Relaxed structures: amorphous Ga69Sn31 oxide

A learned potential made each cell by melting and quenching, and DFT then relaxed it at 0 K.

A cell of the glass, with its volume free (Ga26O63Sn12), relaxed in r2SCAN+rVV10:
101
Lattice="10.7387 0 0 0 10.7387 0 0 0 10.7387" pbc="T T T"
O 4.397 2.499 0.089
Sn 1.219 7.422 0.148
Ga 3.289 4.984 0.27
O 10.115 6.619 0.399
O 7.042 1.107 0.572
O 9.645 9.784 0.774
Ga 9.936 4.749 1.195
Sn 6.785 5.891 1.204
Ga 5.885 2.337 1.294
O 8.977 2.895 1.275
O 2.197 6.139 1.297
O 1.774 8.932 1.33
O 7.003 7.946 1.35
Ga 3.514 9.874 1.354
Ga 3.138 2.146 1.507
O 4.212 8.118 1.466
O 2.559 3.819 1.597
O 2.326 0.548 1.713
O 6.151 4.071 1.82
Ga 8.601 8.672 1.92
Ga 8.428 1.143 2.042
O 8.524 5.599 2.132
Sn 0.532 10.153 2.233
O 10.325 1.116 2.61
O 4.6 2.101 2.66
O 0.069 4.692 2.841
O 5.491 6.265 2.816
O 10.23 8.299 2.772
O 4.922 10.19 2.812
Ga 1.875 5.069 2.884
O 8.101 10.152 2.94
Sn 5.459 8.266 2.992
O 7.137 1.888 3.162
Sn 5.458 4.442 3.699
Ga 9.121 5.103 3.831
Ga 5.312 0.944 3.983
O 3.453 4.833 3.958
Ga 10.672 2.272 4.091
O 7.076 8.017 4.139
O 1.572 6.533 4.247
O 1.215 9.753 4.156
O 1.643 2.731 4.359
O 9.266 3.397 4.465
O 7.304 5.011 4.479
Sn 0.078 7.836 4.65
O 3.987 8.226 4.685
Ga 7.791 9.633 4.833
O 5.578 2.864 4.93
O 3.812 0.687 5.109
Sn 7.771 2.153 5.067
O 9.358 6.475 5.094
O 9.592 1.157 5.247
O 6.728 0.36 5.261
Sn 3.362 6.363 5.269
O 9.505 9.195 5.438
Sn 2.809 9.763 5.539
O 5.235 5.561 5.735
Sn 7.246 6.607 5.715
Ga 2.602 2.098 5.77
Ga 10.597 10.569 6.018
O 1.22 8.498 6.299
O 1.594 0.577 6.371
O 7.109 8.449 6.548
Ga 5.384 3.739 6.649
O 7.254 3.034 6.756
O 3.674 3.004 6.947
O 2.847 6.28 7.113
O 7.312 5.699 7.524
O 3.41 9.371 7.514
O 0.799 2.967 7.662
O 10.336 0.051 7.802
Ga 8.212 3.995 7.968
Sn 2.012 7.806 8.052
O 9.728 4.931 8.184
Ga 7.294 8.635 8.342
Ga 0.947 1.301 8.364
O 5.332 1.205 8.541
O 5.418 4.082 8.51
Ga 0.897 4.442 8.76
Ga 3.969 10.674 8.766
Ga 3.902 2.816 8.931
O 8.981 8.061 8.893
O 2.697 1.241 8.987
Ga 6.084 5.742 9.017
O 0.789 6.374 8.972
O 7.794 10.295 9.044
O 5.884 7.66 9.051
O 8.212 2.547 9.181
Ga 6.941 1.162 9.411
O 2.705 4.235 9.44
Ga 9.446 6.336 9.372
O 0.884 8.925 9.443
Sn 9.824 9.891 9.498
O 2.991 7.39 9.772
O 10.69 1.014 10.047
O 7.673 5.592 10.123
Ga 9.664 2.49 10.376
O 0.021 3.987 10.435
Ga 4.633 7.927 10.404
O 4.333 9.847 10.366
O 5.012 5.866 10.721

A cell of the glass, with its volume free (Ga26O63Sn12), relaxed in r2SCAN+rVV10:
101
Lattice="10.5578 0 0 0 10.5578 0 0 0 10.5578" pbc="T T T"
Ga 2.696 3.603 0.033
O 6.169 7.819 0.034
O 9.298 1.192 0.193
O 4.095 2.168 0.192
Ga 9.66 9.864 0.163
Ga 6.489 9.701 0.48
O 9.895 3.982 0.582
Sn 2.19 9.682 0.554
O 5.396 4.481 0.659
O 2.77 5.385 0.71
O 2.245 7.775 1.02
O 8.351 6.315 1.104
O 6.692 0.967 1.229
Sn 6.31 6.225 1.272
Sn 5.555 2.604 1.487
O 1.926 2.903 1.592
O 3.754 10.398 1.64
O 10.125 8.662 1.663
Ga 8.523 1.68 1.845
O 1.22 0.171 2.063
O 7.415 3.222 2.109
Ga 0.441 3.915 2.107
O 0.479 5.82 2.238
Ga 9.586 6.997 2.25
O 6.454 9.09 2.261
O 4.769 7.012 2.397
Ga 2.655 1.362 2.489
Sn 2.536 6.475 2.543
O 8.776 0.012 2.631
O 9.981 2.47 2.805
Ga 4.626 9.071 2.815
O 4.25 2.379 2.985
Ga 10.445 9.896 3.106
O 6.82 5.529 3.178
O 3.097 8.388 3.556
Ga 7.106 10.296 3.581
O 3.621 5.177 3.71
O 1.141 4.122 4.033
Sn 7.369 3.683 4.087
Ga 5.272 5.983 4.121
O 9.246 6.889 4.094
O 5.231 10.281 4.119
O 7.196 1.601 4.239
O 2.116 1.735 4.335
O 1.513 6.76 4.374
Sn 3.412 3.386 4.606
Sn 0.184 2.46 4.693
O 9.229 4.119 4.741
Ga 0.097 5.655 4.66
O 0.631 9.4 4.719
O 5.572 4.121 4.897
O 7.918 9.429 5.031
O 9.628 0.899 5.194
O 5.887 7.254 5.325
Sn 2.34 8.253 5.397
Sn 7.946 7.512 5.61
Ga 4.719 0.329 5.753
Ga 7.848 1.102 5.984
O 4.389 2.155 5.971
O 7.572 2.98 6.364
O 2.58 3.971 6.405
O 3.471 6.863 6.449
O 3.492 9.652 6.354
O 7.786 5.749 6.531
Sn 10.243 9.966 6.48
O 0.024 5.679 6.551
O 0.129 2.925 6.691
Ga 5.734 3.326 6.743
O 6.237 0.432 6.797
Sn 9.104 4.3 6.894
O 9.366 8.189 6.91
Ga 5.244 6.95 7.148
O 1.172 0.559 7.245
O 1.249 8.544 7.167
O 5.209 5.033 7.299
O 8.671 0.261 7.542
Sn 1.968 2.437 7.64
Ga 3.022 5.414 7.621
O 6.701 8.103 7.747
Ga 0.135 7.063 7.839
Ga 2.478 9.899 7.981
Ga 7.087 9.98 8.145
O 3.345 1.06 8.281
O 5.875 2.897 8.617
O 1.639 6.252 8.685
O 9.052 3.78 8.809
O 3.359 3.956 8.868
O 4.365 6.438 9.007
Ga 4.87 1.466 9.187
Ga 5.335 4.69 9.228
O 9.382 6.755 9.187
Ga 7.562 7.418 9.313
O 3.12 8.948 9.449
O 5.81 10.461 9.443
O 1.26 2.658 9.488
O 7.05 5.567 9.619
O 0.679 9.879 9.835
Ga 10.05 2.608 9.872
O 8.098 9.291 9.909
Ga 2.841 6.92 9.985
Ga 8.887 5.193 10.14

A cell of the glass, with its volume free (Ga26O61Sn11), relaxed in r2SCAN+rVV10:
98
Lattice="10.712 0 0 0 10.712 0 0 0 10.712" pbc="T T T"
Ga 8.956 1.703 0.073
O 0.459 4.132 0.49
Sn 7.991 8.912 0.708
O 6.421 1.802 0.753
Ga 2.306 3.834 0.947
Ga 0.663 8.928 0.862
O 1.374 10.633 0.864
Ga 7.422 5.588 1.257
O 3.934 0.939 1.355
O 4.14 3.832 1.401
O 8.787 2.746 1.51
O 6.898 7.361 1.477
Ga 3.209 9.931 1.512
O 9.77 8.429 1.61
Ga 9.965 4.091 1.859
O 9.167 5.75 1.893
O 2.007 8.423 2.024
Ga 6.739 2.46 2.434
O 6.678 4.376 2.395
O 1.938 3.135 2.668
O 4.603 6.663 2.721
O 7.526 9.592 2.673
Ga 3.464 2.002 2.804
O 4.35 9.354 3.01
Sn 6.037 8.155 3.186
O 0.778 6.236 3.274
Sn 9.703 7.174 3.277
Sn 4.893 4.687 3.388
Sn 2.678 7.095 3.352
O 5.036 2.639 3.541
O 2.569 0.558 3.576
O 10.275 3.796 3.647
O 7.648 1.66 3.834
Ga 8.659 10.373 3.952
O 2.998 5.196 4.081
O 7.874 7.014 4.108
O 10.075 0.967 4.165
Ga 1.278 4.4 4.232
O 10.09 8.904 4.333
Ga 1.156 1.155 4.631
Ga 3.353 9.934 4.692
Sn 9.026 2.698 4.787
O 2.417 8.294 4.893
O 5.765 5.091 5.09
O 5.632 7.988 5.098
O 1.463 2.83 5.35
O 7.67 10.109 5.487
O 8.612 4.44 5.666
Ga 0.581 9.129 5.774
O 1.657 10.591 5.839
O 0.781 5.361 5.896
Sn 7.154 6.184 5.903
O 4.56 10.587 5.914
O 9.311 1.728 6.639
Sn 5.993 9.329 6.564
Ga 2.408 3.187 6.937
Ga 9.908 5.124 6.912
O 9.067 6.774 6.887
Ga 8.572 0.04 6.964
Ga 1.878 6.332 7.123
O 3.756 2.134 7.236
O 1.095 8.052 7.176
O 3.128 4.892 7.283
O 6.761 7.668 7.349
O 9.954 9.631 7.267
O 6.71 5.22 7.74
Ga 3.9 0.447 7.787
O 7.084 10.473 7.961
O 0.96 3.318 8.123
O 4.545 9.317 8.077
Ga 9.978 2.47 8.203
Sn 10.03 7.9 8.328
O 9.193 4.111 8.353
O 0.339 6.017 8.436
O 3.067 7.128 8.398
O 2.234 10.643 8.646
Ga 7.263 3.881 8.948
Ga 7.139 6.661 8.941
Ga 2.322 8.773 8.933
Sn 4.148 5.438 8.971
O 5.006 0.941 9.309
O 7.857 2.111 9.255
O 5.297 3.834 9.455
Ga 0.902 4.636 9.478
Ga 6.767 0.456 9.694
O 10.493 1.543 9.719
O 5.424 6.825 9.738
O 8.475 7.842 9.651
Ga 4.952 8.617 9.749
O 0.63 8.479 9.789
Ga 1.533 0.947 10.043
O 2.574 5.127 10.213
O 7.632 5.239 10.211
O 2.572 2.447 10.337
O 3.378 8.958 10.582
O 6.253 9.537 10.614
O 8.515 10.657 10.642
Sn 4.62 2.329 10.678

A cell of the glass, with its volume free (Ga26O63Sn12), relaxed in r2SCAN+rVV10:
101
Lattice="10.7141 0 0 0 10.7141 0 0 0 10.7141" pbc="T T T"
O 3.579 0.834 0.064
O 8.892 3.56 0.204
O 6.866 0.877 0.27
Ga 6.162 7.575 0.343
Sn 0.101 0.328 0.4
O 2.947 4.236 0.392
O 4.581 6.418 0.551
Sn 2.546 6.241 0.678
O 7.665 8.838 0.829
Ga 9.316 7.915 0.901
Ga 4.174 10.139 1.047
O 0.652 5.136 1.126
Ga 5.448 4.887 1.249
O 10.591 9.182 1.209
Ga 1.397 3.423 1.342
O 9.194 0.979 1.356
O 6.879 6.103 1.351
O 6.96 3.192 1.72
Sn 7.536 10.572 1.922
Ga 8.906 2.833 2.05
O 1.224 0.387 2.209
O 3.023 8.98 2.185
O 5.557 10.293 2.338
O 9.45 7.039 2.504
Ga 1.171 9.281 2.591
O 2.486 2.873 2.705
O 10.663 2.979 2.693
O 3.053 6.222 2.681
Ga 7.973 5.972 2.782
O 4.947 4.345 2.923
O 8.692 4.376 3.284
O 7.742 1.453 3.4
Ga 1.076 1.711 3.518
Ga 3.705 7.753 3.502
O 8.457 9.622 3.547
Sn 6.207 2.862 3.551
Ga 3.08 4.409 3.622
O 4.846 1.509 3.986
O 0.55 8.392 4.045
O 1.365 5.089 4.159
O 5.278 8.421 4.196
Ga 5.173 10.329 4.229
Ga 10.296 4.574 4.286
O 7.547 6.945 4.255
Sn 9.302 7.991 4.525
O 10.423 0.966 4.716
Sn 8.577 0.334 4.989
Ga 1.304 6.708 5.116
O 2.81 7.823 5.11
O 1.852 2.05 5.181
O 3.747 3.713 5.207
O 6.794 3.535 5.329
O 10.149 6.343 5.304
O 3.609 10.511 5.303
Ga 3.636 1.791 5.421
Ga 6.194 7.356 5.477
O 6.578 10.572 5.481
O 4.963 5.996 5.558
O 10.09 3.494 5.744
Ga 5.285 4.185 6.079
O 9.512 9.54 6.121
Ga 0.372 1.871 6.264
O 8.21 1.606 6.516
Ga 3.172 9.166 6.513
O 7.534 7.697 6.672
O 1.965 5.98 6.785
O 4.755 2.121 6.949
Sn 6.362 1.058 7.126
Ga 8.808 3.364 7.101
Ga 3.828 6.255 7.118
O 4.551 7.984 7.235
O 1.245 0.496 7.337
O 1.667 8.563 7.52
O 4.896 4.778 7.773
O 10.246 2.373 7.95
Sn 10.695 9.671 7.857
O 8.179 4.822 7.989
O 4.005 10.26 8.015
O 10.077 7.68 8.168
Sn 8.21 6.775 8.277
O 6.702 10.163 8.291
Sn 1.195 6.742 8.511
O 2.562 2.7 8.628
Ga 5.331 8.913 8.683
O 7.306 2.069 8.777
Sn 2.712 0.639 8.996
Ga 0.745 3.133 9.029
O 0.308 4.918 9.084
O 3.076 5.97 9.053
O 6.562 7.447 9.234
Sn 3.885 4.105 9.326
O 9.502 10.45 9.411
Ga 7.789 0.323 9.496
O 1.269 10.208 9.732
O 9.015 6.613 10.311
O 5.561 3.848 10.384
O 1.323 7.418 10.412
Ga 7.105 2.804 10.522
O 4.969 8.98 10.544
Ga 9.939 5.066 10.642
O 0.768 2.256 10.686

A cell of the glass, with its volume free (Ga26O63Sn12), relaxed in r2SCAN+rVV10:
101
Lattice="10.6929 0 0 0 10.6929 0 0 0 10.6929" pbc="T T T"
Sn 9.956 8.504 0.249
O 7.087 3.965 0.296
O 1.425 5.134 0.594
Sn 2.054 7.068 0.823
Ga 5.732 2.835 0.866
O 0.541 10.39 0.891
O 3.06 8.918 1.045
O 5.896 6.805 1.123
O 9.39 4.491 1.195
Sn 7.701 5.698 1.21
O 0.466 2.228 1.338
O 8.477 1.997 1.6
O 8.863 9.827 1.55
O 0.374 7.777 1.717
Ga 9.837 0.759 1.917
O 5.793 1.353 1.888
O 4.274 3.435 2.081
Sn 0.445 4.073 2.093
Ga 1.917 9.882 2.177
O 3.353 6.487 2.284
O 8.42 7.225 2.29
O 2.602 0.802 2.493
Ga 4.185 1.572 2.687
O 7.187 4.596 2.834
Ga 5.007 7.443 2.781
Ga 7.966 8.969 2.852
Ga 8.248 3.095 3.067
O 6.177 8.978 3.084
O 0.29 5.735 3.266
Sn 3.698 4.809 3.412
O 1.903 3.863 3.576
Ga 9.647 6.904 3.654
O 1.392 8.974 3.745
O 10.057 0.635 3.815
O 10.018 3.282 3.752
O 5.285 5.966 3.976
O 3.982 8.542 4.044
O 9.163 8.653 4.309
O 4.592 1.113 4.491
O 7.395 3.052 4.744
Ga 6.799 4.983 4.712
Sn 5.331 9.906 4.74
O 8.341 6.026 4.785
O 2.686 6.075 5.034
Ga 2.504 7.958 4.967
Sn 0.063 9.798 4.994
Ga 10.555 2.068 5.13
Sn 0.945 5.05 5.08
O 7.204 0.033 5.158
O 3.962 3.869 5.247
O 0.053 6.806 5.541
O 1.114 0.74 5.716
Ga 7.383 1.688 5.979
Ga 4.316 2.212 5.968
O 6.168 8.484 6.004
O 0.243 3.638 6.279
Ga 9.127 6.568 6.336
O 1.579 8.84 6.354
O 4.17 10 6.447
O 6.1 5.072 6.488
Ga 4.199 5.319 6.533
Ga 7.764 9.345 6.459
O 9.577 9.902 6.598
O 9.194 1.873 6.672
O 5.902 2.209 6.931
O 3.779 7.042 7.166
Sn 2.321 10.542 7.23
O 3.191 1.658 7.34
O 8.353 7.805 7.422
Ga 4.872 8.51 7.398
O 8.729 5.299 7.569
Ga 9.455 3.605 7.686
O 7.401 10.633 7.907
O 4.111 4.138 7.998
O 1.483 5.744 8.027
Sn 9.438 0.333 8.269
Sn 6.131 3.802 8.275
O 0.791 0.235 8.54
Ga 2.306 7.335 8.488
O 7.901 2.977 8.678
Ga 7.857 6.581 8.71
O 3.224 9.156 8.652
O 6.016 8.147 8.887
Ga 3.535 2.516 8.986
O 6.324 5.639 9.177
O 10.129 3.95 9.373
O 1.872 3.016 9.541
Ga 1.1 4.701 9.46
Ga 6.944 9.727 9.507
O 8.852 9.503 9.592
O 5.189 2.679 9.779
O 9.69 1.44 9.932
O 0.95 7.813 9.855
O 3.427 6.737 9.995
O 3.034 0.869 10.11
Ga 5.232 6.84 10.085
Sn 1.072 1.315 10.335
Ga 3.837 9.924 10.328
O 8.567 6.905 10.391
Ga 8.801 3.091 10.558
O 5.607 10.134 10.6

A cell of the glass, with its volume free (Ga26O61Sn11), relaxed in r2SCAN+rVV10:
98
Lattice="10.4869 0 0 0 10.4869 0 0 0 10.4869" pbc="T T T"
Ga 4.349 3.894 0.073
Ga 9.617 7.107 0.279
Ga 1.316 9.544 0.263
O 6.525 1.146 0.449
O 8.454 5.579 0.546
O 10.485 3.598 0.77
Ga 7.489 9.886 0.852
O 1.059 0.83 0.987
O 2.829 8.41 0.952
O 5.598 6.559 1.136
O 0.657 6.481 1.19
O 2.706 3.295 1.372
O 3.95 0.628 1.491
O 8.344 8.081 1.461
Sn 9.793 1.785 1.556
O 5.286 3.92 1.7
Ga 6.439 2.44 1.827
Sn 1.341 4.689 1.766
O 5.977 9.268 1.797
O 8.748 0.155 2.068
O 8.179 2.983 2.103
Ga 8.599 4.767 2.194
O 0.696 8.992 2.161
Sn 2.37 1.561 2.337
O 2.852 5.844 2.393
Ga 1.909 7.567 2.369
Ga 6.648 7.645 2.631
Ga 4.686 5.507 2.655
Ga 4.943 10.415 2.973
O 10.238 4.762 3.109
Sn 9.43 8.965 3.112
O 7.44 5.822 3.191
O 5.968 1.462 3.283
O 0.552 2.091 3.253
O 4.921 7.244 3.405
O 3.143 0.511 3.833
O 7.655 8.563 3.951
O 10.323 7.358 4.228
O 2.329 7.786 4.215
O 5.156 4.722 4.3
O 2.44 3.609 4.365
Ga 10.197 5.596 4.748
O 5.098 9.618 4.685
O 10.194 9.934 4.757
Ga 0.923 2.757 5.036
Ga 6.447 1.927 5.057
O 7.575 3.35 5.107
Sn 6.985 5.229 5.113
Sn 4.099 7.903 5.164
O 7.362 0.4 5.448
O 4.666 2.218 5.619
Sn 3.879 4.068 5.643
O 6.257 7.074 5.646
Sn 0.914 8.423 5.635
Ga 6.745 9.034 5.584
Ga 3.303 0.716 5.673
O 0.173 4.206 5.902
O 8.728 5.939 5.896
Ga 9.009 10.423 6.133
O 1.522 1.38 6.152
O 2.666 9.289 6.197
O 3.761 6.119 6.422
O 0.926 6.633 6.779
O 8.111 8.914 6.871
O 6.112 4.864 7.022
O 4.934 8.521 7.013
O 0.101 9.301 7.291
Ga 5.559 6.733 7.361
O 3.765 0.748 7.496
O 9.429 1.059 7.537
O 3.099 3.893 7.493
Sn 9.772 5.533 7.559
Ga 0.765 0.573 7.851
O 6.687 1.857 7.997
Ga 3.48 9.412 8.045
Sn 2.429 5.781 8.119
Ga 6.924 3.619 8.162
Ga 2.959 2.204 8.304
O 8.793 3.986 8.382
Ga 9.126 8.706 8.47
O 1.167 2.222 8.716
O 2.993 7.611 8.701
O 8.939 6.873 8.843
Ga 8.037 1.048 8.868
O 0.723 4.988 8.889
O 5.93 6.979 9.142
O 1.977 10.188 9.07
Ga 10.281 3.254 9.402
O 7.903 9.788 9.513
O 4.674 9.482 9.597
O 4.107 2.264 9.731
O 6.158 4.174 9.769
O 3.499 5.441 9.942
O 10.331 8.666 10.016
O 9.192 1.821 10.093
Ga 4.812 0.65 10.341
Ga 6.781 5.803 10.311
Sn 4.265 7.567 10.315
